Relaxed crystal structures

Ba2BiI (R-3m), relaxed in r2SCAN+rVV10:
{"group": "R-3m", "cell": {"a": 5.106, "c": 24.491}, "sites": [["Bi", "3a", 0, 0, 0], ["I", "3b", 0, 0, 0.5], ["Ba", "6c", 0, 0, 0.2591]]}

Tl3Bi2I9 (P-3m1), relaxed in r2SCAN+rVV10:
{"group": "P-3m1", "cell": {"a": 8.275, "c": 10.57}, "sites": [["Tl", "1a", 0, 0, 0], ["Tl", "2d", "1/3", "2/3", 0.5858], ["Bi", "2d", "1/3", "2/3", 0.1875], ["I", "3e", 0.5, 0, 0], ["I", "6i", 0.1623, 0.8377, 0.3445]]}

BiXeI3 (R3m), relaxed in r2SCAN+rVV10:
{"group": "R3m", "cell": {"a": 8.58, "c": 11.089}, "sites": [["Bi", "3a", 0, 0, 0], ["Xe", "3a", 0, 0, 0.4365], ["I", "9b", 0.1584, 0.8416, 0.778]]}

Ag2BiI5 (I4/m), relaxed in r2SCAN+rVV10:
{"group": "I4/m", "cell": {"a": 9.745, "c": 6.192}, "sites": [["Bi", "2a", 0, 0, 0], ["I", "2b", 0, 0, 0.5], ["I", "8h", 0.1267, 0.2903, 0], ["Ag", "4d", 0, 0.5, 0.25]]}

BiHgI5 (P4/n), relaxed in r2SCAN+rVV10:
{"group": "P4/n", "origin": 2, "cell": {"a": 9.576, "c": 6.352}, "sites": [["Hg", "2a", 0.25, 0.75, 0], ["Bi", "2c", 0.25, 0.25, 0.1945], ["I", "2c", 0.25, 0.25, 0.7437], ["I", "8g", 0.3673, 0.5471, 0.269]]}

BiI3 (Imm2), relaxed in r2SCAN+rVV10:
{"group": "Imm2", "cell": {"a": 4.335, "b": 12.782, "c": 6.208}, "sites": [["Bi", "2a", 0, 0, 0.04], ["I", "2a", 0, 0, 0.5078], ["I", "4d", 0.5, 0.1719, 0.0129]]}

BiI2Br (Imm2), relaxed in r2SCAN:
{"group": "Imm2", "cell": {"a": 4.385, "b": 13.503, "c": 5.855}, "sites": [["Bi", "2a", 0, 0, 0.04], ["Br", "2a", 0, 0, 0.5007], ["I", "4d", 0.5, 0.1618, 0.0144]]}

BiI2Cl (Imm2), relaxed in r2SCAN:
{"group": "Imm2", "cell": {"a": 4.38, "b": 13.956, "c": 5.46}, "sites": [["Bi", "2a", 0, 0, 0.04], ["Cl", "2a", 0, 0, 0.5239], ["I", "4d", 0.5, 0.1568, 0.0318]]}

BiI2Cl (C2/m), relaxed in r2SCAN:
{"group": "C2/m", "cell": {"a": 15.546, "b": 4.372, "c": 10.565, "beta": 111.38}, "sites": [["Bi", "2a", 0, 0, 0], ["Bi", "2c", 0, 0, 0.5], ["I", "4i", 0.3513, 0, 0.3804], ["I", "4i", 0.3519, 0, 0.962], ["Cl", "4i", 0.0497, 0, 0.2763]]}

BiI2Cl (Immm), relaxed in r2SCAN+rVV10:
{"group": "Immm", "cell": {"a": 4.355, "b": 5.426, "c": 13.172}, "sites": [["Bi", "2a", 0, 0, 0], ["I", "4j", 0.5, 0, 0.1656], ["Cl", "2d", 0.5, 0, 0.5]]}
